Relaxed structures: amorphous As23In7S70

A learned potential made each cell by melting and quenching, and DFT then relaxed it at 0 K.

A cell of the glass, with its volume free (As23In7S70), relaxed in r2SCAN+rVV10:
100
Lattice="13.8511 0 0 0 13.8511 0 0 0 13.8511" pbc="T T T"
As 9.146 4.884 0.149
As 12.223 1.294 0.503
S 8.762 7.047 0.485
S 9.979 10.032 0.611
S 1.758 7.792 1.005
S 7.154 1.904 1.096
S 3.333 0.179 1.153
S 11.879 13.08 1.343
As 0.539 5.879 1.403
As 10.562 7.999 1.466
As 8.032 10.528 1.601
S 9.085 2.044 1.7
S 5.059 13.389 2.096
S 13.094 2.389 2.294
S 9.384 4.002 2.263
As 13.827 12.48 2.367
S 6.041 1.183 2.739
S 8.839 12.372 2.731
S 13.109 10.38 2.754
S 1.992 4.98 2.955
S 5.008 8.379 2.972
In 1.453 9.287 3.045
S 5.645 4.888 3.087
S 13.028 6.579 3.074
S 2.988 11.181 3.424
S 9.399 8.01 3.456
As 12.039 1.214 3.937
As 4.899 10.265 4.144
S 13.55 13.479 4.448
In 4.48 3.14 4.479
As 10.335 9.773 4.51
As 0.682 5.811 4.638
In 4.264 6.705 4.642
As 7.323 4.992 4.693
As 7.907 12.301 4.775
S 3.305 0.995 5.046
S 1.816 7.779 5.015
S 11.375 4.13 5.222
S 8.333 10.21 5.54
S 12.791 2.662 5.568
S 9.651 13.449 5.735
S 6.688 3.076 5.86
S 3.213 4.76 5.942
As 5.011 0.22 6.128
S 6.416 6.507 6.111
S 11.49 8.765 6.187
S 4.405 9.405 6.257
S 0.759 10.414 6.789
S 10.193 4.323 6.893
S 4 12.423 7.065
As 9.854 7.623 7.243
As 5.756 10.882 7.402
S 8.638 13.757 7.46
In 5.255 4.575 7.567
S 13.534 11.867 7.688
S 11.047 5.806 8.028
S 1.201 7.29 8.301
S 1.003 13.336 8.258
S 8.927 11.851 8.431
As 1.781 9.403 8.654
S 0.596 3.295 8.783
S 4.03 2.76 8.947
S 10.127 8.944 9.071
S 4.796 6.472 9.245
S 7.474 4.703 9.253
S 6.566 1.108 9.394
S 5.19 10.467 9.469
S 11.674 1.57 9.558
S 2.377 3.702 9.728
As 8.256 2.621 9.782
S 2.082 12.544 9.835
S 0.038 9.76 10.131
As 0.031 1.599 10.238
In 2.439 6.446 10.323
S 8.932 8.004 10.437
S 8.833 12.171 10.418
As 5.661 5.086 10.832
In 6.861 9.262 10.928
As 12.294 6.951 10.974
As 0.25 11.857 11.131
S 10.75 12.564 11.136
S 10.874 0.754 11.261
S 11.088 5.047 11.525
As 6.388 0.764 11.655
S 3.304 8.548 11.702
S 0.394 6.185 11.854
S 7.648 2.636 11.973
S 6.432 6.808 12.134
S 4.36 1.62 12.208
S 0.12 2.773 12.199
S 3.443 5.258 12.563
S 12.005 8.41 12.642
In 0.715 8.734 12.63
S 5.933 10.477 12.943
S 3.582 13.739 12.997
S 1.11 11.22 13.058
As 4.32 7.187 13.22
S 0.386 1.06 13.313
S 11.348 4.728 13.527
S 7.341 11.764 13.666

A cell of the glass, with its volume free (As23In7S70), relaxed in r2SCAN+rVV10:
100
Lattice="13.8891 0 0 0 13.8891 0 0 0 13.8891" pbc="T T T"
In 11.633 1.637 0.01
S 8.56 8.58 0.16
S 2.412 7.659 0.282
S 12.157 9.536 0.274
S 1.967 11.069 0.346
S 5.779 10.798 0.721
S 11.463 4.113 0.759
S 7.098 3.865 0.865
As 2.242 5.563 0.972
As 6.438 8.625 0.962
S 9.523 11.693 1.018
In 8.105 1.605 1.102
S 0.166 1.911 1.074
S 4.453 5.403 1.146
In 0.52 8.93 1.249
As 11.778 11.485 1.332
As 5.075 3.16 1.558
As 13.37 4.003 1.792
S 10.27 0.944 2.221
S 6.181 0.544 2.275
S 12.99 6.94 2.45
As 1.519 11.981 2.419
S 8.987 11.673 2.988
S 3.655 11.986 3.224
S 2.043 5.777 3.39
S 8.107 9.87 3.404
S 0.676 10.156 3.399
In 0.383 1.27 3.532
S 2.821 1.522 3.709
S 9.528 4.913 3.746
S 9.492 8.37 3.684
S 4.404 8.766 3.747
In 10.567 2.752 3.899
S 0.293 6.618 3.993
S 13.018 3.418 4.102
S 12.914 13.229 4.204
As 6.671 1.411 4.323
S 5.594 3.388 4.46
As 4.761 6.747 4.775
As 3.273 13.561 4.891
In 7.594 4.726 5.207
As 3.233 9.494 5.537
S 5.396 0.025 5.568
S 9.345 13.704 5.635
S 6.766 7.022 5.721
S 9.816 8.353 5.688
S 11.932 8.679 5.854
S 10.127 1.592 6.151
S 10.571 12.252 6.413
As 12.585 13.397 6.412
S 3.439 7.439 6.512
S 4.941 10.737 6.536
S 1.572 2.482 7.09
S 13.711 11.601 7.229
S 11.859 5.754 7.3
S 1.201 4.454 7.371
S 7.984 3.638 7.467
S 12.222 7.81 7.63
S 1.417 12.775 7.751
S 12.356 2.688 8.291
As 6.725 5.057 8.602
As 4.805 9.956 8.616
S 4.842 3.601 8.842
As 13.191 4.687 8.791
S 2.526 9.737 8.834
S 2.13 1.777 8.927
S 9.368 8.58 9.316
S 10.27 10.392 9.39
S 10.73 0.054 9.497
As 0.613 0.154 9.519
S 8.697 0.082 9.697
S 5.016 11.985 9.688
As 2.79 5.421 9.759
S 9.486 5.203 9.919
S 1.05 6.861 10.115
S 4.347 6.988 10.139
As 11.179 2.222 10.232
S 5.135 2.317 10.361
S 7.633 8.618 10.401
S 7.633 4.493 10.627
S 13.534 10.772 10.624
As 2.616 8.444 10.675
S 12.219 7.963 11.165
S 1.996 13.662 11.236
As 11.542 10.145 11.381
S 10.765 5.095 11.481
S 4.465 11.274 11.52
S 12.867 1.965 11.631
S 2.523 4.202 11.636
As 8.883 13.362 11.894
As 4.703 3.765 12.157
As 7.853 7.269 12.33
S 11.028 6.901 12.465
As 6.52 11.129 12.516
In 0.5 12.188 12.512
S 6.759 13.407 12.637
S 9.253 1.59 12.686
S 5.704 7.735 12.861
S 4.184 2.121 13.525
S 12.165 12.914 13.461

A cell of the glass, with its volume free (As23In7S70), relaxed in r2SCAN+rVV10:
100
Lattice="13.9017 0 0 0 13.9017 0 0 0 13.9017" pbc="T T T"
As 10.328 8.052 0.114
S 0.528 10.845 0.244
S 1.485 12.624 0.58
As 6.393 3.927 0.673
S 13.51 1.465 0.785
As 9.501 0.375 0.896
S 5.464 8.662 1.05
S 11.905 4.211 1.23
S 5.435 1.901 1.258
S 2.262 7.334 1.541
S 11.854 9.093 1.48
S 10.786 10.862 1.516
S 7.535 13.346 1.549
S 9.129 6.644 1.592
S 5.069 5.348 1.874
As 10.029 3.298 1.987
S 5.28 10.352 2.154
As 0.209 7.179 2.544
S 6.74 1.035 2.564
S 10.514 1.122 2.721
S 3.314 10.486 2.772
S 2.374 2.759 3.063
S 2.767 0.757 3.219
S 6.365 6.025 3.292
S 10.082 6.828 3.393
As 3.152 8.273 3.401
S 0.244 5.303 3.699
S 9.659 8.717 4.002
As 13.05 12.159 4.01
S 13.502 0.518 4.168
S 1.022 8.587 4.272
S 10.829 12.049 4.569
S 1.516 0.154 4.763
S 11.18 3.437 4.82
S 5.434 3.014 4.947
S 3.37 5.485 4.944
As 3.153 3.226 5.163
S 7.898 8.523 5.162
As 9.021 3.403 5.317
As 5.628 5.233 5.32
S 5.722 11.379 5.486
In 0.581 6.43 5.918
S 7.593 11.651 6.235
S 13.554 11.696 6.166
S 4.678 8.266 6.31
S 8.777 1.342 6.382
S 12.011 7.006 6.395
As 11.383 11.183 6.602
As 10.998 0.771 6.697
S 8.214 9.694 6.757
S 2.673 10.94 6.856
S 0.443 4.047 7.043
In 11.761 4.474 7.22
S 9.096 4.756 7.153
As 4.814 10.283 7.279
S 3.576 0.612 7.553
S 10.579 12.816 7.958
S 1.456 7.215 8.157
In 4.148 6.895 8.347
S 5.219 13.614 8.291
S 11.424 2.147 8.471
S 1.866 0.083 8.56
As 12.098 7.697 8.623
S 3.457 4.533 8.709
In 8.927 2.796 8.824
As 2.348 11.726 8.924
As 1.292 5.049 8.96
S 6.258 3.108 9.067
S 9.927 8.03 9.084
S 0.319 10.701 9.086
S 6.581 6.558 9.198
S 12.221 5.62 9.541
S 8.339 0.474 9.809
As 6.281 1.082 9.825
S 7.535 10.623 10.045
S 3.987 8.787 10.184
In 6.614 8.493 10.869
In 10.057 6.405 10.969
S 13.672 11.056 11.027
S 9.211 4.014 11.052
In 6.878 4.96 11.139
S 1.003 2.703 11.391
As 7.565 12.067 11.722
S 5.304 12.608 11.925
S 5.52 0.723 11.968
As 3.446 7.507 11.975
S 1.282 8.079 12.184
As 1.578 10.32 12.207
S 2.127 1.289 12.378
S 7.909 7.015 12.44
S 5.174 4.027 12.699
S 0.438 4.176 12.715
S 11.717 6.852 12.814
S 4.826 9.138 13.018
As 0.316 0.076 13.064
S 10.486 13.272 13.1
As 10.234 10.935 13.246
As 12.493 2.958 13.323
S 7.99 10.767 13.558
S 9.198 2.324 13.889

A cell of the glass, with its volume free (As23In7S70), relaxed in r2SCAN+rVV10:
100
Lattice="13.7378 0 0 0 13.7378 0 0 0 13.7378" pbc="T T T"
S 9.717 8.609 0.049
S 3.629 7.791 0.084
S 5.914 4.266 0.166
As 9.601 6.395 0.619
As 7.246 2.38 0.659
S 8.826 13.301 0.655
S 12.124 0.208 0.873
S 12.931 8.958 1.234
As 13.095 6.68 1.321
S 5.028 11.664 1.315
S 1.495 12.261 1.532
As 5.921 9.62 1.595
S 7.741 6.614 1.926
S 5.637 1.425 1.99
S 2.418 3.345 2.033
S 2.116 10.361 2.021
S 0.844 2.105 2.25
S 8.613 3.044 2.268
S 12.902 3.364 2.252
S 11.083 6.257 2.339
In 6.964 12.817 2.287
As 10.311 13.71 2.275
S 7.794 10.238 2.714
S 0.433 9.474 2.782
S 11.089 11.64 2.761
S 4.814 8.687 3.31
S 11.848 2.669 3.848
As 8.444 5.526 3.765
S 2.796 6.048 3.837
S 3.058 4.032 3.886
In 6.843 2.362 4.117
S 6.352 4.921 4.447
S 7.896 13.692 4.473
In 6.801 8.905 4.742
S 0.586 12.427 4.772
S 12.915 6.82 4.92
As 10.222 11.451 4.866
S 3.846 12.093 5.184
S 8.706 7.303 5.285
S 12.722 3.384 5.538
As 1.328 6.561 5.512
As 2.329 13.673 5.551
S 1.955 8.729 5.7
S 11.94 10.206 5.709
S 11.023 13.314 5.847
As 11.503 5.298 5.879
In 5.996 13.072 6.032
S 5.22 1.822 6.065
As 12.877 12.107 6.51
S 8.724 3.497 6.648
S 7.125 10.613 6.602
S 5.41 7.613 6.71
In 7.226 5.725 6.872
S 2.632 5.713 7.364
S 0.928 9.275 7.358
As 1.173 1.93 7.728
S 1.933 13.598 7.904
In 6.841 2.345 7.981
S 11.964 5.578 7.998
As 6.014 9.276 8.109
S 4.057 10.47 8.106
S 7.502 13.588 8.126
S 11.462 1.761 8.256
S 5.543 4.494 8.574
As 2.748 8.801 8.794
In 10.037 4.075 8.852
S 1.736 4.926 8.961
S 11.21 9.661 9.014
S 8.453 6.206 9.105
S 10.154 11.446 9.105
S 13.109 2.303 9.173
S 2.485 3.026 9.222
S 11.612 12.748 9.714
As 6.19 12.696 9.761
S 4.938 0.85 10.119
S 8.036 2.884 10.227
As 6.96 4.9 10.324
S 2.022 9.759 10.694
S 4.405 7.036 10.803
S 8.098 9.237 10.785
S 11.645 9.169 10.925
S 10.802 3.996 11.332
As 12.791 4.845 11.422
S 1.064 8.094 11.364
S 7.613 12.803 11.49
As 9.77 7.982 11.621
S 11.702 12.562 11.744
S 5.253 10.261 11.859
S 13.449 1.534 12.071
S 2.52 12.84 12.127
As 2.658 6.61 12.152
S 4.913 3.458 12.268
As 4.995 1.153 12.407
As 7.413 10.711 12.407
As 5.498 8.099 12.578
As 11.268 0.909 12.676
S 2.755 1.095 12.68
S 0.094 3.337 12.865
S 12.464 6.597 12.888
S 0.976 12.198 13.292

A cell of the glass, with its volume free (As23In7S70), relaxed in r2SCAN+rVV10:
100
Lattice="13.9159 0 0 0 13.9159 0 0 0 13.9159" pbc="T T T"
As 9.476 0.342 -0.001
As 4.058 8.442 0.11
As 7.184 6.678 0.176
As 1.331 1.237 0.31
S 8.364 2.272 0.392
S 0.134 6.474 0.776
S 6.248 12.457 0.96
S 1.468 13.053 1.169
S 11.194 0.759 1.428
S 7.671 8.551 1.438
As 0.791 8.601 1.543
S 11.617 12.729 1.927
S 2.882 8.03 2.082
S 3.396 4.818 2.241
S 11.125 7.548 2.229
As 4.489 13.254 2.209
S 13.89 5.23 2.343
As 7.642 13.514 2.379
S 10.663 4.158 2.557
S 4.185 3.1 2.801
S 6.369 8.028 2.916
S 4.009 11.209 3.09
S 7.133 4.794 3.179
S 8.723 11.613 3.151
As 0.699 13.797 3.168
S 12.042 9.034 3.368
As 11.767 5.843 3.54
S 0.039 8.375 3.664
S 10.549 12.385 3.658
S 5.925 0.121 3.794
S 11.573 2.918 3.914
As 1.916 5.426 3.97
S 7.371 6.557 4.028
S 0.514 11.703 3.958
S 2.631 0.189 4.437
S 5.483 3.805 4.486
S 8.395 1.783 4.725
S 1.338 3.439 4.665
As 2.655 11.857 4.783
S 4.584 5.277 5.338
As 10.207 2.765 5.737
S 9.512 4.856 5.859
S 6.613 10.038 6.056
As 7.71 0.556 6.476
S 13.231 2.214 6.644
S 12.85 10.548 6.555
S 9.701 13.359 6.605
S 9.798 9.97 6.695
S 12.148 7.317 6.752
S 0.802 9.755 6.918
As 8.027 8.463 7.019
As 1.278 3.378 7.094
S 4.265 8.134 7.61
S 4.075 1.309 7.765
S 1.891 11.196 7.782
S 0.81 5.357 7.873
As 11.67 9.11 7.909
As 5.501 10.025 8.019
As 9.133 11.816 8.124
S 4.605 13.286 8.094
S 8.002 1.974 8.23
In 8.813 4.503 8.227
As 12.246 1.705 8.595
In 12.353 5.798 8.767
S 6.426 4.936 8.957
S 9.647 6.782 9.077
S 7.286 9.016 9.055
S 11.097 3.634 9.222
In 5.609 2.58 9.279
S 11.009 11.903 9.286
S 4.009 7.595 9.551
S 0.227 2.084 9.757
S 1.43 11.177 9.891
S 0.154 8.179 10.1
S 4.248 12.867 10.096
S 7.333 13.619 10.292
S 2.232 12.993 10.388
S 3.552 3.856 10.47
In 2.404 8.758 11.07
In 5.349 5.749 11.159
S 6.47 1.258 11.416
S 12.122 5.897 11.397
S 7.481 11.982 11.492
In 9.979 12.173 11.541
In 9.512 6.836 11.55
S 10.953 9.05 11.575
As 13.204 2.508 11.797
S 10.352 0.709 11.884
S 7.016 7.623 12.008
As 12.962 7.867 11.999
As 7.939 3.03 12.232
S 3.309 6.776 12.634
As 3.118 3.462 12.662
S 0.837 3.874 12.684
S 13.688 0.531 12.797
S 3.204 1.202 12.915
S 6.083 4.009 12.963
S 2.86 10.1 13.108
S 10.807 10.388 13.125
S 9.251 5.808 13.782

A cell of the glass, with its volume free (As23In7S70), relaxed in r2SCAN+rVV10:
100
Lattice="13.7243 0 0 0 13.7243 0 0 0 13.7243" pbc="T T T"
S 8.5 9.88 0.069
S 9.275 0.715 0.187
S 1.793 5.888 0.291
S 10.003 5.493 0.47
As 5.703 3.682 0.596
As 11.506 0.43 0.705
S 11.979 8.889 0.743
As 5.254 10.999 0.698
S 1.704 1.04 0.916
S 0.254 4.92 1.175
As 8.97 3.918 1.629
S 3.526 11.815 1.813
In 10.776 7.192 2.126
As 9.166 10.327 2.169
S 4.817 4.74 2.297
S 11.148 12.865 2.446
S 6.325 1.435 2.532
In 6.556 6.693 2.522
As 3.238 7.918 2.641
In 8.682 0.063 2.68
S 10.743 2.828 2.668
S 2.201 1.587 2.82
S 7.467 11.633 2.975
In 4.26 0.08 3.115
S 8.663 8.285 3.072
S 8.2 4.923 3.511
S 5.164 8.42 3.634
S 1.937 9.396 3.76
S 2.34 6.161 3.886
S 9.642 1.925 4.114
S 12.134 6.718 4.149
In 6.204 3.256 4.407
S 11.975 10.082 4.381
As 12.954 0.518 4.643
S 0.605 12.443 4.754
As 1.237 7.7 5.114
S 3.771 2.799 5.178
As 13.229 3.626 5.411
As 11.126 8.293 5.485
S 4.442 13.405 5.557
S 5.799 5.419 5.797
As 5.415 11.451 5.863
S 11.453 13.217 6.037
S 0.482 1.745 6.124
As 12.794 11.387 6.063
S 7.293 1.942 6.389
As 3.845 4.6 6.394
S 10.221 4.834 6.477
S 11.31 3.125 6.609
S 2.957 8.043 6.71
S 7.478 12.074 6.715
S 0.463 5.086 6.805
S 6.881 8.598 6.807
S 8.222 7.191 7.268
S 12.527 8.344 7.303
As 2.42 10.954 7.475
In 12.051 5.956 7.814
As 7.206 3.516 7.874
S 4.603 11.214 8.011
S 9.819 10.232 8.096
S 1.597 13.011 8.131
As 7.576 10.395 8.216
S 4.501 1.49 8.334
S 4.887 3.487 8.472
As 1.802 7.755 8.586
S 1.704 2.953 9.043
S 7.718 6.441 9.132
S 3.659 6.564 9.398
S 1.793 9.898 9.375
As 10.188 8.43 9.453
S 12.529 0.96 9.668
As 10.344 3.448 9.667
S 7.585 2.213 9.804
S 12.065 12.716 9.914
S 2.227 13.279 10.062
As 3.175 1.599 10.178
S 11.575 5.271 10.17
S 8.052 8.082 10.322
As 1.104 4.575 10.453
S 8.114 12.469 10.53
S 11.288 1.889 11.025
S 8.489 3.61 10.988
S 3.059 5.709 11.132
S 11.124 9.587 11.13
As 5.946 12.54 11.11
S 5.446 10.279 11.283
S 13.055 12.246 11.657
S 0.258 7.939 11.863
S 0.653 3.137 12.163
As 11.72 7.851 12.541
S 3.929 10.511 12.595
S 5.89 5.459 12.745
In 8.876 12.128 12.866
S 3.878 3.024 13.089
S 11.706 12.137 13.187
S 12.948 4.063 13.256
S 6.249 12.881 13.376
S 3.439 1.07 13.569
S 1.331 7.855 13.57
S 6.548 7.095 13.66
